Relaxed structures from a DFT study of As on O's site in ZrO2 (P21/c); on the O site with 3 Zr at a mean 2.09 Å

They can include metastable forms, forms that only their symmetry keeps from distorting, and reference structures, such as a clean host or a free molecule. Many lattices were held, and may come from another functional. Learned potentials proposed many of the starting structures, and made any amorphous part.

A supercell with the defect (1 As, 95 O and 48 Zr atoms, charge +2, net moment 1 μB), relaxed in HSE06:
144
Lattice="-4.2917 -10.4497 -5.2508 4.2917 -10.4497 5.2508 -11.1685 5.2249 5.2802" pbc="T T T"
Zr -3.362 -10.209 -3.731
O -4.955 -9.122 -2.774
O -4.489 -11.81 -2.515
O -4.499 -6.574 -2.501
O -2.603 -4.227 -1.856
O -2.613 -14.798 -1.814
O -7.787 -9.581 -1.834
O -2.621 -9.547 -1.849
Zr -6.052 -10.654 -1.527
Zr -6.107 -5.494 -1.532
Zr -3.793 -13.288 -1.071
Zr -8.983 -8.07 -1.082
Zr -3.812 -8.048 -1.096
O -2.089 -17.429 -0.818
O -2.094 -12.162 -0.782
O -7.237 -12.144 -0.799
O -7.265 -6.97 -0.791
O -12.41 -6.95 -0.768
O -2.109 -6.92 -0.773
O -0.146 -19.609 -0.148
O -5.371 -14.409 -0.111
O -0.224 -14.388 -0.116
O -10.546 -9.182 -0.082
O -5.37 -9.186 -0.13
O -0.221 -9.185 -0.11
O -10.572 -3.96 -0.097
O -5.414 -4.02 -0.115
O -0.25 -3.95 -0.108
O -4.907 -11.71 0.12
O -10.084 -6.506 0.149
O -4.923 -6.514 0.129
O -3.007 -3.451 0.693
O -3.058 -13.938 0.812
O -8.195 -8.747 0.793
O -3.029 -8.736 0.794
O -13.333 -3.49 0.832
O -8.245 -3.545 0.784
Zr -1.342 -18.053 1.103
Zr -6.469 -12.815 1.103
Zr -1.351 -12.838 1.102
Zr -11.644 -7.623 1.136
Zr -6.493 -7.617 1.112
Zr -1.327 -7.624 1.115
Zr -11.629 -2.383 1.148
Zr -1.235 -2.494 1.188
Zr -6.587 -2.412 1.156
Zr -4.26 -15.448 1.547
Zr 0.914 -15.443 1.515
Zr 0.92 -10.261 1.505
Zr -9.389 -10.222 1.549
Zr -4.235 -10.221 1.527
Zr -4.233 -5.01 1.527
Zr 0.943 -5.043 1.539
Zr -9.415 -5.02 1.551
Zr -4.332 0.22 1.571
O -2.519 -16.53 1.812
O -2.516 -11.329 1.849
O -2.521 -6.106 1.834
O -2.542 -0.963 1.781
O -7.692 -11.356 1.858
O -12.856 -6.127 1.857
O -7.698 -6.14 1.86
O -7.724 -0.907 1.883
O -0.696 -14.355 2.503
O -5.827 -14.318 2.517
O -10.965 -9.112 2.538
O -5.799 -9.092 2.508
O -0.564 -9.117 2.541
O -10.965 -3.886 2.544
O -5.794 -3.878 2.501
O -0.635 -3.896 2.531
O -5.865 1.358 2.551
O -5.354 -11.775 2.75
O -5.339 -6.544 2.743
O -5.351 -17.015 2.767
O -10.501 -11.79 2.771
O -0.203 -11.812 2.793
O -10.527 -6.568 2.783
O -0.213 -6.562 2.775
O -10.525 -1.346 2.791
O -5.381 -1.32 2.791
O -8.651 -14.79 3.434
O -3.504 -14.795 3.427
O -8.612 -9.525 3.421
O -3.475 -9.535 3.425
O -8.62 -4.304 3.425
O -3.45 -4.284 3.374
O 1.771 -9.601 3.467
O -8.645 0.873 3.451
Zr -6.905 -10.651 3.733
Zr -6.918 -5.434 3.732
Zr -1.787 -5.444 3.746
Zr -6.924 -15.894 3.756
Zr -12.059 -10.669 3.763
Zr -1.823 -10.686 3.767
Zr -12.081 -5.44 3.753
Zr -12.088 -0.221 3.757
Zr -6.933 -0.221 3.773
Zr 0.301 -13.397 4.136
Zr -4.662 -2.807 4.14
Zr -4.713 -13.293 4.154
Zr -9.76 -13.224 4.18
Zr -9.822 -8.061 4.176
Zr -4.678 -8.042 4.158
Zr 0.432 -7.991 4.217
Zr -9.833 -2.844 4.183
Zr -9.795 2.354 4.173
O -3.037 -12.171 4.459
O -8.099 -12.13 4.505
O -8.143 -6.89 4.523
O -2.978 -6.921 4.476
O -8.132 -1.72 4.505
As 1.5 -10.893 4.83
O -6.24 -9.167 5.137
O -6.21 -3.94 5.115
O -1.144 -9.177 5.167
O -11.003 3.906 5.327
O -0.822 -11.816 5.437
O -10.934 -11.694 5.395
O -5.787 -11.713 5.4
O -10.932 -6.488 5.426
O -5.782 -6.483 5.358
O -0.638 -6.502 5.377
O -10.936 -1.278 5.421
O -5.784 -1.266 5.396
O -9.042 -8.757 6.04
O -3.869 -3.498 6.016
O -3.928 -8.721 6.069
O 1.175 -8.588 6.146
O -9.033 -3.569 6.094
O -9.077 1.708 6.079
Zr -7.339 -7.631 6.354
Zr -2.211 -7.625 6.378
Zr -7.334 -2.379 6.352
Zr -5.017 -4.994 6.714
Zr -5.116 -10.226 6.794
O -8.564 -11.342 7.137
O -3.352 -6.09 7.082
O -8.536 -0.907 7.113
O -8.529 -6.211 7.26
O -6.606 -3.867 7.716
O -6.677 -9.11 7.784
O -6.076 -6.6 7.956
Zr -7.422 -5.36 8.879
